Relaxed point defects in In3CdGeN5 (C2221)

Each is one defect in a periodic cell, named by the atoms that it adds and removes. Nearby atoms may have rearranged, and its site needn't be the most stable one. Unless it was free, the lattice is the bulk crystal's, which may come from another functional.

One N vacancy (Cd8Ge8In24N39, charge +3), relaxed in r2SCAN:
79
Lattice="0 9.9507 0 0 4.9754 -9.9311 -11.7894 2.4877 4.9656" pbc="T T T"
N -2.491 8.87 -8.842
N -2.479 13.833 -8.825
N -0.018 6.266 -8.69
N -0.015 11.213 -8.71
Cd -3.56 7.458 -7.493
In -1.24 9.937 -7.452
Cd -3.594 12.432 -7.452
In -1.233 4.973 -7.446
N -7.128 6.354 -6.376
N -7.085 11.397 -6.418
N 0 8.668 -6.204
N -2.484 6.073 -6.071
N -2.486 11.034 -6.073
N -4.678 8.903 -6.043
N -4.663 13.859 -6.039
In -5.694 7.306 -5.186
Cd -8.289 10.09 -5.105
Ge -3.53 4.958 -4.978
In -10.612 7.474 -4.971
In -1.281 7.473 -4.963
Ge -3.537 9.95 -4.964
In -10.575 12.43 -4.976
In -1.273 12.423 -4.966
In -5.896 12.466 -4.993
Cd -8.193 14.886 -4.971
N -2.461 3.89 -3.866
N -4.662 6.033 -3.884
N -2.492 8.865 -3.856
N -4.68 11.04 -3.934
N -0.017 6.289 -3.703
N -9.334 6.357 -3.605
N -9.279 11.315 -3.579
N -7.11 13.5 -3.556
In -5.884 4.943 -2.501
In -1.223 4.978 -2.466
Cd -3.584 7.457 -2.482
In -1.226 9.949 -2.483
In -10.553 9.958 -2.495
Ge -8.215 12.437 -2.489
Cd -3.564 12.485 -2.482
In -10.573 14.857 -2.474
Ge -8.495 7.241 -2.259
In -5.677 10.179 -2.328
N -7.074 6.44 -1.474
N -9.344 8.565 -1.354
N -7.129 11.363 -1.39
N -9.292 13.521 -1.388
N -11.785 6.171 -1.245
N -0.008 8.66 -1.236
N -4.692 3.903 -1.068
N -2.49 6.057 -1.11
N -4.663 8.86 -1.06
N -2.496 11.038 -1.118
In -5.886 2.51 0.037
In -1.288 2.488 -0.012
Cd -8.202 4.939 0.026
Ge -3.569 4.983 -0.01
In -5.891 7.48 0.019
In -1.29 7.456 -0.009
Cd -8.199 9.97 0.029
Ge -3.534 9.956 0.018
In -10.562 12.43 0.004
In -10.64 7.448 0.068
N -4.68 6.061 1.05
N -4.679 11.02 1.061
N -11.782 13.718 1.241
N -7.107 3.565 1.44
N -9.299 6.369 1.363
N -7.127 8.548 1.394
N -9.31 11.367 1.402
Ge -8.219 2.486 2.491
In -10.517 4.962 2.473
In -5.881 5 2.459
Ge -8.23 7.479 2.461
In -5.873 9.916 2.456
In -10.512 9.959 2.499
N -9.276 3.567 3.633
N -9.314 8.534 3.58
N -11.782 6.158 3.721

One N vacancy (Cd8Ge8In24N39, charge +1), relaxed in r2SCAN:
79
Lattice="0 9.9507 0 0 4.9754 -9.9311 -11.7894 2.4877 4.9656" pbc="T T T"
N -2.464 8.845 -8.83
N -2.464 13.859 -8.822
N -0.003 11.243 -8.694
In -1.229 9.951 -7.45
In -1.27 4.961 -7.412
Cd -3.624 7.474 -7.448
Cd -3.617 12.434 -7.447
N -7.119 6.39 -6.38
N -7.108 11.371 -6.389
N -0.005 3.703 -6.223
N -0.005 8.633 -6.227
N -2.495 6.07 -6.063
N -2.481 11.036 -6.074
N -4.679 8.884 -6.027
N -4.679 13.852 -6.036
Ge -3.576 4.97 -4.955
In -10.52 7.443 -5.006
In -5.899 7.465 -4.967
In -1.287 7.465 -4.953
Cd -8.17 9.963 -4.971
Ge -3.562 9.956 -4.962
In -10.559 12.444 -4.969
In -5.897 12.438 -4.961
In -1.289 12.438 -4.968
Cd -8.183 14.921 -4.97
N -2.479 3.892 -3.862
N -4.685 6.049 -3.895
N -2.479 8.874 -3.854
N -4.662 11.037 -3.887
N -0.012 6.26 -3.712
N -9.326 6.398 -3.587
N -7.111 8.548 -3.553
N -9.329 11.335 -3.591
N -7.131 13.51 -3.554
In -5.901 4.972 -2.478
In -1.227 4.958 -2.468
Ge -8.224 7.481 -2.492
Cd -3.604 7.459 -2.482
In -10.573 9.922 -2.548
In -5.88 9.955 -2.481
In -1.222 9.967 -2.488
Ge -8.236 12.426 -2.484
Cd -3.589 12.44 -2.462
In -10.513 14.922 -2.488
N -7.128 6.4 -1.42
N -9.357 8.559 -1.427
N -7.121 11.357 -1.42
N -9.315 13.522 -1.388
N 0.001 8.675 -1.233
N -4.679 3.896 -1.067
N -2.477 6.055 -1.101
N -4.658 8.884 -1.062
N -2.436 11.05 -1.058
Cd -8.191 4.977 -0.006
Ge -3.556 4.962 -0.005
In -10.568 7.476 0.002
In -5.893 7.464 -0.006
In -1.28 7.46 -0.001
Cd -8.208 9.946 -0.021
Ge -3.561 9.966 0.009
In -10.564 12.429 -0.014
In -5.908 12.435 -0.004
In -1.217 2.454 0.068
N -4.664 6.046 1.06
N -4.68 11.031 1.07
N -11.784 13.735 1.225
N -7.116 3.569 1.411
N -9.312 6.389 1.371
N -7.123 8.544 1.395
N -9.312 11.353 1.376
Ge -8.219 2.485 2.471
In -10.503 4.979 2.467
In -5.888 4.978 2.478
Ge -8.221 7.467 2.475
In -10.506 9.948 2.477
In -5.899 9.95 2.478
N -9.299 3.588 3.577
N -9.309 8.547 3.581
N -11.783 6.141 3.751

One N vacancy (Cd8Ge8In24N39, charge +2, atomic moments summing to 0.6 μB), loosely relaxed in r2SCAN:
79
Lattice="0 9.9507 0 0 4.9754 -9.9311 -11.7894 2.4877 4.9656" pbc="T T T"
N -2.495 8.866 -8.829
N -2.495 13.834 -8.846
N -0.016 6.264 -8.69
N 0.001 11.219 -8.709
In -1.247 4.971 -7.456
Cd -3.6 7.456 -7.465
In -1.233 9.943 -7.453
Cd -3.6 12.442 -7.452
In -5.878 14.931 -7.443
N -7.11 6.397 -6.353
N -7.091 11.369 -6.398
N -2.483 6.072 -6.073
N -2.477 11.044 -6.076
N -4.669 8.892 -6.04
N -4.668 13.862 -6.035
Ge -3.56 4.988 -4.975
In -10.596 7.475 -4.973
In -5.851 7.467 -5.007
In -1.278 7.469 -4.968
Cd -8.17 9.984 -5.001
Ge -3.538 9.955 -4.971
In -10.559 12.419 -4.976
In -1.28 12.442 -4.959
In -5.89 12.457 -4.987
Cd -8.179 14.901 -4.976
N -2.492 3.9 -3.862
N -4.692 6.065 -3.894
N -2.48 8.87 -3.863
N -4.673 11.033 -3.923
N -0.008 6.277 -3.713
N -9.322 6.367 -3.601
N -9.273 11.308 -3.594
N -7.11 13.504 -3.556
In -5.876 4.951 -2.498
In -1.231 4.973 -2.474
Cd -3.584 7.463 -2.484
In -10.54 9.956 -2.495
In -5.842 9.997 -2.489
In -1.223 9.955 -2.485
Ge -8.212 12.427 -2.493
Cd -3.6 12.451 -2.485
In -10.548 14.878 -2.475
Ge -8.397 7.318 -2.336
N -7.085 6.416 -1.442
N -9.326 8.563 -1.364
N -7.116 11.337 -1.428
N -9.291 13.516 -1.39
N -11.787 6.174 -1.251
N 0 3.673 -1.243
N -0.001 8.661 -1.24
N -11.783 11.156 -1.239
N -4.688 3.9 -1.067
N -2.488 6.057 -1.107
N -4.695 8.87 -1.088
N -2.494 11.037 -1.118
In -1.296 2.486 -0.006
Cd -8.194 4.943 0.019
Ge -3.569 4.977 -0.006
In -10.611 7.448 0.043
In -5.886 7.484 0.025
In -1.284 7.457 -0.008
Cd -8.179 9.966 0.027
Ge -3.566 9.955 -0.013
In -10.558 12.435 0.008
In -5.89 12.427 -0.003
N -4.678 6.058 1.056
N -4.681 11.019 1.06
N -11.776 13.734 1.244
N -7.102 3.552 1.418
N -9.292 6.372 1.366
N -7.113 8.55 1.421
N -9.305 11.362 1.402
Ge -8.212 2.488 2.492
In -10.501 4.971 2.49
In -5.879 4.982 2.458
Ge -8.218 7.467 2.477
In -10.507 9.95 2.495
N -9.268 3.58 3.63
N -9.306 8.535 3.584

One Cd vacancy (Cd7Ge8In24N40, charge -2), relaxed in r2SCAN:
79
Lattice="0 9.9507 0 0 4.9754 -9.9311 -11.7894 2.4877 4.9656" pbc="T T T"
N -2.488 8.874 -8.823
N -2.468 13.852 -8.83
N -0.013 11.244 -8.687
Cd -3.621 7.45 -7.459
Cd -3.626 12.455 -7.464
In -1.198 4.989 -7.445
In -1.22 9.946 -7.437
In -5.88 9.965 -7.449
N -7.103 6.415 -6.379
N -7.114 11.325 -6.335
N -2.475 6.064 -6.071
N -2.49 11.043 -6.07
N -4.661 8.874 -6.036
N -4.69 13.872 -6.049
Ge -3.568 4.976 -4.977
In -10.567 7.465 -4.966
In -5.89 7.464 -4.966
In -1.257 7.46 -4.968
Ge -3.565 9.952 -4.956
In -10.569 12.439 -4.968
In -5.888 12.439 -4.964
In -1.267 12.438 -4.965
Cd -8.188 14.93 -5.006
Cd -8.188 9.948 -4.926
N -2.493 3.883 -3.864
N -4.662 6.054 -3.895
N -2.472 8.86 -3.865
N -4.688 11.005 -3.884
N -11.77 8.78 -3.712
N -9.308 6.351 -3.624
N -7.102 8.513 -3.552
N -9.316 11.38 -3.586
N -7.115 13.553 -3.595
In -5.879 4.961 -2.482
In -1.221 4.981 -2.498
Ge -8.239 7.446 -2.492
Cd -3.62 7.476 -2.474
In -1.196 9.938 -2.489
Cd -3.628 12.423 -2.469
Ge -8.201 12.459 -2.498
In -10.509 14.936 -2.486
In -10.42 9.943 -2.421
In -5.969 9.956 -2.426
N -7.109 11.416 -1.467
N -7.109 6.366 -1.438
N -9.285 8.505 -1.413
N -9.302 13.545 -1.4
N -0.015 3.683 -1.247
N -11.78 6.183 -1.228
N -11.771 11.152 -1.239
N -2.487 6.054 -1.11
N -4.681 8.874 -1.063
N -2.465 11.027 -1.105
N -4.689 3.879 -1.046
In -1.278 2.489 0.015
Cd -8.178 4.976 -0.001
Ge -3.582 4.977 0
In -10.475 7.505 -0.007
In -5.987 7.514 -0.001
In -1.278 7.463 -0.014
Ge -3.568 9.953 -0.002
In -10.475 12.395 0.005
In -5.985 12.386 -0.003
N -4.691 6.073 1.047
N -4.682 11.026 1.063
N -11.771 8.747 1.235
N -11.777 13.718 1.226
N -7.107 3.584 1.434
N -9.302 6.355 1.399
N -9.285 11.397 1.413
N -7.11 8.485 1.469
In -5.97 9.948 2.427
In -10.422 9.955 2.416
Ge -8.237 2.506 2.491
In -10.509 4.965 2.486
Ge -8.203 7.441 2.499
N -9.306 3.6 3.622
N -9.315 8.525 3.585
N -11.768 11.121 3.711

One Cd vacancy (Cd7Ge8In24N40, charge -1, atomic moments summing to 0.7 μB), relaxed in r2SCAN:
79
Lattice="0 9.9507 0 0 4.9754 -9.9311 -11.7894 2.4877 4.9656" pbc="T T T"
N -2.485 8.872 -8.821
N -2.47 13.848 -8.831
N -0.012 11.245 -8.685
Cd -3.617 7.455 -7.457
In -5.872 9.963 -7.452
Cd -3.616 12.453 -7.461
In -1.207 4.985 -7.447
In -1.224 9.949 -7.437
N -7.103 6.407 -6.377
N -7.113 11.333 -6.349
N -2.48 6.063 -6.073
N -2.49 11.044 -6.067
N -4.694 13.868 -6.051
N -4.663 8.879 -6.033
Ge -3.568 4.973 -4.978
In -10.565 7.463 -4.967
In -5.884 7.464 -4.968
In -1.27 7.461 -4.966
Ge -3.565 9.955 -4.953
In -10.576 12.44 -4.966
In -5.888 12.441 -4.965
In -1.267 12.437 -4.965
Cd -8.186 14.928 -5.001
Cd -8.188 9.949 -4.931
N -2.492 3.881 -3.869
N -4.665 6.051 -3.898
N -2.477 8.863 -3.861
N -4.694 11.01 -3.882
N -11.766 8.772 -3.711
N -9.303 6.357 -3.613
N -7.103 8.52 -3.556
N -9.313 11.375 -3.59
N -7.114 13.544 -3.58
In -5.871 4.962 -2.481
In -1.226 4.976 -2.499
Ge -8.218 7.44 -2.498
Cd -3.616 7.473 -2.476
In -1.206 9.942 -2.487
Cd -3.614 12.425 -2.473
Ge -8.225 12.468 -2.503
In -10.515 14.938 -2.485
In -5.953 9.947 -2.437
In -10.439 9.953 -2.437
N -7.097 11.432 -1.479
N -7.104 6.367 -1.434
N -9.301 8.493 -1.424
N -9.307 13.548 -1.395
N -0.012 3.684 -1.246
N -11.779 6.187 -1.228
N -11.775 11.149 -1.239
N -2.485 6.054 -1.112
N -4.681 8.876 -1.064
N -2.468 11.029 -1.101
N -4.684 3.879 -1.049
In -1.276 2.489 0.014
Cd -8.178 4.976 -0.001
Ge -3.574 4.975 -0.001
In -10.495 7.489 0.005
In -5.961 7.499 -0.01
In -1.279 7.462 -0.013
Ge -3.567 9.951 -0.001
In -10.498 12.41 -0.006
In -5.963 12.402 0.006
N -4.685 6.07 1.048
N -4.683 11.026 1.063
N -11.774 8.75 1.236
N -11.776 13.714 1.227
N -7.104 3.584 1.43
N -9.305 6.354 1.397
N -9.301 11.409 1.423
N -7.093 8.467 1.477
In -10.44 9.947 2.433
In -5.954 9.954 2.435
Ge -8.218 2.512 2.496
In -10.517 4.964 2.484
Ge -8.222 7.435 2.504
N -9.303 3.595 3.61
N -9.313 8.528 3.589
N -11.767 11.127 3.71

One Ge vacancy (Cd8Ge7In24N40, charge -4), relaxed in r2SCAN:
79
Lattice="0 9.9507 0 0 4.9754 -9.9311 -11.7894 2.4877 4.9656" pbc="T T T"
N -2.468 8.885 -8.825
N -2.357 13.669 -8.639
In -1.239 4.944 -7.46
Cd -3.625 7.438 -7.488
In -1.228 9.969 -7.453
In -5.892 9.922 -7.447
Cd -3.605 12.427 -7.445
N -7.158 6.388 -6.355
N -7.112 11.348 -6.371
N -2.469 6.078 -6.071
N -4.68 8.873 -6.014
N -2.482 11.006 -6.035
N -4.704 13.855 -6.025
Ge -3.567 4.987 -4.997
In -10.62 7.462 -4.966
In -5.91 7.462 -4.967
In -1.281 7.461 -4.967
Cd -8.196 9.932 -4.979
In -10.542 12.437 -4.967
In -5.894 12.437 -4.967
In -1.278 12.437 -4.967
Cd -8.196 14.941 -4.955
Ge -3.567 9.936 -4.937
N -2.482 3.918 -3.899
N -4.679 6.051 -3.92
N -2.468 8.847 -3.863
N -4.704 11.02 -3.909
N -11.785 8.779 -3.709
N -11.749 13.692 -3.733
N -9.35 6.383 -3.585
N -7.158 8.535 -3.579
N -9.286 11.345 -3.593
N -7.111 13.525 -3.562
In -5.891 5.001 -2.487
In -1.229 4.954 -2.478
Ge -8.239 7.458 -2.494
In -10.499 9.952 -2.489
In -1.239 9.978 -2.471
Ge -8.21 12.439 -2.495
Cd -3.603 12.446 -2.488
In -10.542 14.928 -2.476
Cd -3.623 7.486 -2.447
In -5.85 9.917 -2.438
N -7.174 6.354 -1.421
N -9.293 8.562 -1.371
N -7.108 11.381 -1.436
N -9.304 13.518 -1.407
N -2.357 11.204 -1.292
N -11.737 6.184 -1.176
N -11.784 11.141 -1.248
N -4.705 3.928 -1.075
N -2.47 6.039 -1.108
N -4.747 8.778 -1.14
In -1.314 2.463 -0.03
Cd -8.211 4.974 -0.001
Ge -3.568 4.972 -0.002
In -10.538 7.475 0.022
In -5.872 7.48 -0.025
In -1.315 7.483 0.03
Cd -8.116 9.95 -0.001
In -10.539 12.425 -0.025
In -5.874 12.418 0.02
N -4.704 6.017 1.071
N -4.749 11.121 1.138
N -11.785 8.757 1.247
N -11.738 13.715 1.175
N -7.175 3.593 1.419
N -9.304 6.381 1.405
N -7.107 8.516 1.432
N -9.295 11.337 1.369
In -5.851 9.98 2.436
Ge -8.24 2.489 2.491
In -10.543 4.971 2.474
Ge -8.209 7.458 2.491
In -10.499 9.945 2.488
N -9.351 3.564 3.583
N -9.284 8.552 3.59
N -11.75 6.206 3.732
N -11.785 11.12 3.708

One Ge vacancy (Cd8Ge7In24N40, charge -2, atomic moments summing to 1.4 μB), relaxed in r2SCAN:
79
Lattice="0 9.9507 0 0 4.9754 -9.9311 -11.7894 2.4877 4.9656" pbc="T T T"
N -2.487 8.899 -8.805
N 0 6.284 -8.673
N -2.216 13.531 -8.517
Cd -3.659 7.459 -7.459
In -1.197 5.016 -7.394
In -1.232 9.974 -7.437
Cd -3.697 12.385 -7.405
N -7.15 6.382 -6.369
N -7.124 11.347 -6.38
N -0.005 8.657 -6.212
N -2.489 6.075 -6.059
N -4.699 8.886 -6.012
N -2.493 11.023 -6.043
N -4.714 13.849 -6.031
Ge -3.586 4.975 -4.99
In -10.597 7.461 -4.967
In -5.924 7.462 -4.966
In -1.291 7.461 -4.966
Cd -8.19 9.937 -4.968
In -10.54 12.436 -4.968
In -5.927 12.437 -4.967
In -1.288 12.437 -4.968
Cd -8.191 14.937 -4.965
Ge -3.587 9.95 -4.946
N -2.493 3.901 -3.892
N -4.698 6.037 -3.921
N -2.491 8.849 -3.876
N -4.714 11.025 -3.902
N -0.005 6.266 -3.722
N -11.767 13.707 -3.732
N -9.342 6.385 -3.587
N -7.149 8.542 -3.563
N -9.298 11.353 -3.587
N -7.125 13.526 -3.553
In -1.232 4.948 -2.497
In -5.91 5 -2.475
Ge -8.237 7.462 -2.488
Cd -3.656 7.464 -2.475
In -1.198 9.907 -2.54
In -10.491 9.961 -2.476
Ge -8.211 12.437 -2.481
Cd -3.698 12.491 -2.529
In -10.521 14.927 -2.481
In -5.845 9.907 -2.421
N -7.16 6.377 -1.409
N -9.308 8.556 -1.373
N -2.218 11.343 -1.416
N -7.107 11.37 -1.425
N -9.31 13.522 -1.396
N -0.001 8.638 -1.26
N -11.76 6.175 -1.2
N -4.712 3.918 -1.063
N -2.487 6.023 -1.129
N -4.66 8.817 -1.116
In -1.275 7.41 -0.053
Cd -8.187 4.974 -0.001
Ge -3.582 4.973 -0.001
In -10.541 7.468 0.017
In -5.857 7.515 -0.038
Cd -8.139 9.95 0
In -10.542 12.43 -0.021
In -5.859 12.385 0.037
In -1.275 2.534 0.052
N -4.711 6.03 1.06
N -4.663 11.081 1.115
N -11.761 13.723 1.197
N -7.162 3.571 1.409
N -9.312 6.376 1.395
N -7.108 8.527 1.423
N -9.31 11.343 1.372
In -5.848 9.992 2.421
Ge -8.239 2.485 2.487
In -5.911 4.948 2.472
In -10.522 4.969 2.478
Ge -8.212 7.46 2.479
In -10.491 9.936 2.475
N -9.343 3.564 3.586
N -9.297 8.545 3.586
N -11.769 6.189 3.729

One Ge vacancy (Cd8Ge7In24N40, charge -3, atomic moments summing to 0.7 μB), loosely relaxed in r2SCAN:
79
Lattice="0 9.9507 0 0 4.9754 -9.9311 -11.7894 2.4877 4.9656" pbc="T T T"
N -2.469 8.884 -8.829
N -0.005 6.287 -8.677
N -2.352 13.622 -8.615
In -1.253 4.939 -7.473
Cd -3.616 7.422 -7.508
In -1.227 9.98 -7.461
In -5.886 9.913 -7.429
Cd -3.623 12.429 -7.422
N -7.152 6.393 -6.354
N -7.106 11.353 -6.371
N -2.47 6.078 -6.076
N -4.667 8.863 -6.014
N -2.478 11.001 -6.03
N -4.707 13.868 -6.023
Ge -3.56 4.99 -4.994
In -10.611 7.466 -4.957
In -5.901 7.46 -4.968
In -1.269 7.462 -4.98
Cd -8.198 9.93 -4.984
In -10.539 12.422 -4.967
In -1.278 12.444 -4.979
In -5.898 12.452 -4.972
Ge -3.557 9.931 -4.941
Cd -8.201 14.944 -4.949
N -2.478 3.92 -3.898
N -4.679 6.049 -3.914
N -2.46 8.846 -3.859
N -4.694 11.03 -3.92
N -11.734 13.69 -3.741
N -9.33 6.397 -3.573
N -7.129 8.541 -3.561
N -9.276 11.339 -3.587
N -7.113 13.528 -3.556
In -1.219 4.95 -2.479
In -5.891 5 -2.485
Cd -3.544 7.434 -2.498
Ge -8.23 7.473 -2.479
In -10.508 9.952 -2.489
In -5.904 9.997 -2.493
In -1.228 9.98 -2.473
Ge -8.22 12.451 -2.49
Cd -3.611 12.461 -2.486
In -10.547 14.939 -2.479
N -7.147 6.379 -1.407
N -9.285 8.575 -1.365
N -7.114 11.4 -1.419
N -9.307 13.529 -1.404
N -4.877 8.654 -1.28
N -11.781 11.152 -1.252
N -2.398 11.176 -1.288
N -11.738 6.198 -1.183
N -4.704 3.936 -1.07
N -2.463 6.043 -1.104
In -1.33 2.449 -0.031
In -5.87 2.483 0.033
Cd -8.219 4.97 0.001
Ge -3.562 4.975 0
In -10.536 7.479 0.021
In -1.297 7.482 0.031
Cd -8.13 9.964 0.008
In -10.543 12.43 -0.02
In -5.915 7.431 0.054
N -4.696 6.014 1.085
N -4.728 11.085 1.094
N -11.782 8.761 1.249
N -11.747 13.722 1.183
N -7.168 3.594 1.425
N -9.298 6.385 1.406
N -7.112 8.533 1.442
N -9.297 11.344 1.376
In -5.85 9.997 2.442
Ge -8.239 2.492 2.494
In -10.537 4.971 2.472
Ge -8.214 7.462 2.501
In -10.5 9.949 2.492
N -9.345 3.567 3.587
N -9.286 8.552 3.595
N -11.76 6.186 3.735
N -11.781 11.131 3.716

One Ge vacancy (Cd8Ge7In24N40, charge -1, atomic moments summing to 2.1 μB), relaxed in r2SCAN:
79
Lattice="0 9.9507 0 0 4.9754 -9.9311 -11.7894 2.4877 4.9656" pbc="T T T"
N -2.476 8.889 -8.816
N -2.276 13.593 -8.576
Cd -3.594 7.468 -7.451
In -1.2 4.999 -7.419
In -5.899 9.923 -7.444
In -1.222 9.971 -7.442
Cd -3.66 12.397 -7.411
N -7.134 6.384 -6.368
N -7.116 11.348 -6.379
N -2.478 6.073 -6.065
N -4.68 8.873 -6.021
N -2.484 11.021 -6.046
N -4.7 13.848 -6.021
Ge -3.569 4.98 -4.985
In -10.587 7.461 -4.968
In -5.907 7.461 -4.966
In -1.277 7.461 -4.966
Cd -8.198 9.938 -4.974
Ge -3.569 9.943 -4.951
In -10.548 12.437 -4.967
In -5.918 12.437 -4.967
In -1.279 12.437 -4.967
Cd -8.197 14.937 -4.959
N -2.484 3.903 -3.888
N -4.678 6.05 -3.913
N -2.479 8.851 -3.869
N -4.7 11.025 -3.913
N -11.778 8.769 -3.711
N -11.765 13.713 -3.73
N -9.326 6.389 -3.583
N -7.134 8.54 -3.564
N -9.297 11.352 -3.593
N -7.115 13.526 -3.554
In -5.897 5.001 -2.489
In -1.223 4.951 -2.49
Ge -8.228 7.466 -2.484
Cd -3.593 7.456 -2.481
In -1.2 9.923 -2.516
In -10.49 9.958 -2.478
In -5.893 9.963 -2.479
Ge -8.225 12.448 -2.494
Cd -3.661 12.477 -2.523
In -10.521 14.934 -2.481
N -7.142 6.377 -1.411
N -9.3 8.555 -1.373
N -2.276 11.281 -1.358
N -7.129 11.374 -1.43
N -9.309 13.528 -1.395
N -11.761 6.179 -1.205
N -4.805 8.743 -1.189
N -11.787 11.144 -1.247
N -4.698 3.923 -1.075
N -2.477 6.033 -1.116
In -1.273 2.509 0.03
Cd -8.201 4.974 0
Ge -3.569 4.972 -0.001
In -1.272 7.437 -0.032
In -10.543 7.469 0.016
In -5.907 7.455 0.022
Cd -8.154 9.95 -0.001
In -10.543 12.429 -0.018
In -5.906 12.441 -0.024
N -4.697 6.023 1.072
N -11.788 8.753 1.246
N -4.804 11.155 1.188
N -11.76 13.72 1.201
N -7.142 3.57 1.409
N -9.31 6.371 1.394
N -7.13 8.523 1.427
N -9.3 11.345 1.371
Ge -8.228 2.482 2.483
In -10.522 4.964 2.479
Ge -8.225 7.451 2.492
In -10.49 9.94 2.476
In -5.895 9.935 2.476
N -9.326 3.56 3.582
N -9.296 8.548 3.591
N -11.766 6.185 3.728
N -11.778 11.129 3.709

One In vacancy (Cd8Ge8In23N40, charge -3), relaxed in r2SCAN:
79
Lattice="0 9.9507 0 0 4.9754 -9.9311 -11.7894 2.4877 4.9656" pbc="T T T"
N -2.502 8.875 -8.837
N -2.485 13.826 -8.82
N -0.16 6.418 -8.523
In -1.198 4.983 -7.466
Cd -3.574 7.454 -7.449
In -1.21 9.915 -7.447
Cd -3.601 12.439 -7.444
In -5.878 14.929 -7.439
N -7.085 6.402 -6.412
N -7.134 11.35 -6.372
N -0.014 3.658 -6.213
N -4.692 8.875 -6.051
N -2.484 11.032 -6.084
N -2.503 6.045 -6.047
N -4.684 13.84 -6.015
In -5.908 7.462 -4.968
In -1.274 7.46 -4.966
Ge -3.575 9.95 -4.987
In -10.548 12.437 -4.969
In -5.946 12.437 -4.967
In -1.287 12.438 -4.967
Cd -8.29 15.043 -4.986
Ge -3.575 4.975 -4.949
Cd -8.289 9.829 -4.949
N -4.691 6.05 -3.884
N -2.504 8.88 -3.889
N -4.683 11.035 -3.92
N -2.485 3.894 -3.85
N -0.015 11.263 -3.723
N -11.788 13.706 -3.714
N -9.299 11.344 -3.581
N -7.135 13.522 -3.561
N -9.242 6.338 -3.509
N -7.084 8.521 -3.524
In -5.926 4.98 -2.482
In -1.209 5.009 -2.485
Ge -8.22 7.421 -2.481
Cd -3.57 7.467 -2.485
In -10.514 9.92 -2.488
In -5.877 9.944 -2.497
In -1.198 9.937 -2.467
Ge -8.226 12.438 -2.481
Cd -3.599 12.436 -2.49
In -10.489 14.961 -2.527
N -7.064 6.408 -1.362
N -9.273 8.549 -1.369
N -0.159 8.506 -1.408
N -7.096 11.354 -1.432
N -9.31 13.513 -1.373
N -11.765 11.169 -1.196
N -4.681 3.899 -1.088
N -2.503 6.046 -1.096
N -4.659 8.882 -1.07
N -2.486 11.046 -1.115
In -1.25 2.476 0.005
Cd -8.183 4.974 -0.002
Ge -3.578 4.971 -0.003
In -10.555 7.442 -0.032
In -5.868 7.478 0.02
In -1.25 7.47 -0.01
Cd -8.181 9.95 -0.002
Ge -3.536 9.946 -0.003
In -5.869 12.418 -0.023
In -10.554 12.454 0.027
N -4.678 6.046 1.083
N -4.658 11.012 1.064
N -11.763 8.728 1.194
N -7.064 3.541 1.359
N -9.31 6.385 1.37
N -7.096 8.542 1.428
N -9.274 11.348 1.366
Ge -8.219 2.527 2.476
In -10.49 4.935 2.52
In -5.925 4.968 2.478
Ge -8.225 7.457 2.479
In -10.515 9.979 2.487
N -9.242 3.61 3.505
N -9.297 8.554 3.575
N -11.787 6.19 3.71

One In vacancy (Cd8Ge8In23N40, charge -2, atomic moments summing to 0.7 μB), loosely relaxed in r2SCAN:
79
Lattice="0 9.9507 0 0 4.9754 -9.9311 -11.7894 2.4877 4.9656" pbc="T T T"
N -2.495 8.865 -8.838
N -2.498 13.831 -8.82
N -0.007 11.235 -8.691
N -0.108 6.365 -8.553
In -1.206 4.989 -7.469
Cd -3.58 7.454 -7.452
In -1.218 9.93 -7.457
Cd -3.599 12.435 -7.448
In -5.877 14.917 -7.444
N -7.08 6.388 -6.405
N -7.136 11.347 -6.371
N -0.013 3.672 -6.208
N -2.504 6.047 -6.052
N -2.486 11.032 -6.082
N -4.687 8.872 -6.046
N -4.683 13.837 -6.019
Ge -3.572 4.97 -4.952
In -5.904 7.461 -4.966
In -1.277 7.458 -4.967
Ge -3.573 9.95 -4.982
In -10.563 12.436 -4.967
In -5.936 12.437 -4.965
In -1.284 12.436 -4.968
Cd -8.259 14.998 -4.995
Cd -8.257 9.876 -4.936
N -2.483 3.89 -3.852
N -4.686 6.049 -3.889
N -2.504 8.871 -3.884
N -4.683 11.036 -3.916
N -0.017 11.246 -3.726
N -9.309 11.349 -3.578
N -7.135 13.528 -3.561
N -9.198 6.322 -3.497
N -7.08 8.536 -3.528
In -5.905 4.974 -2.485
In -1.217 4.994 -2.477
Ge -8.2 7.464 -2.458
Cd -3.583 7.467 -2.483
In -10.523 9.923 -2.484
In -1.209 9.929 -2.465
In -5.876 9.957 -2.49
Ge -8.233 12.443 -2.486
Cd -3.601 12.439 -2.487
In -10.514 14.959 -2.518
N -7.08 6.385 -1.381
N -9.281 8.557 -1.36
N -0.109 8.553 -1.382
N -7.103 11.368 -1.429
N -9.316 13.526 -1.383
N -0.007 3.687 -1.243
N -11.783 11.169 -1.213
N -4.681 3.901 -1.076
N -2.496 6.057 -1.097
N -4.673 8.882 -1.068
N -2.496 11.043 -1.116
In -1.247 2.449 0.02
Cd -8.196 4.974 -0.003
Ge -3.569 4.974 -0.001
In -10.558 7.45 -0.019
In -5.881 7.471 0.009
In -1.251 7.495 -0.021
Cd -8.176 9.948 -0.001
Ge -3.549 9.95 -0.002
In -10.562 12.446 0.013
In -5.879 12.427 -0.017
N -4.683 6.048 1.073
N -4.673 11.017 1.064
N -11.78 8.726 1.209
N -7.076 3.563 1.374
N -9.316 6.37 1.382
N -7.102 8.53 1.426
N -9.28 11.344 1.356
Ge -8.195 2.484 2.452
In -10.518 4.938 2.512
In -5.906 4.975 2.483
Ge -8.233 7.455 2.482
In -10.521 9.973 2.478
N -9.19 3.634 3.485
N -9.308 8.549 3.576
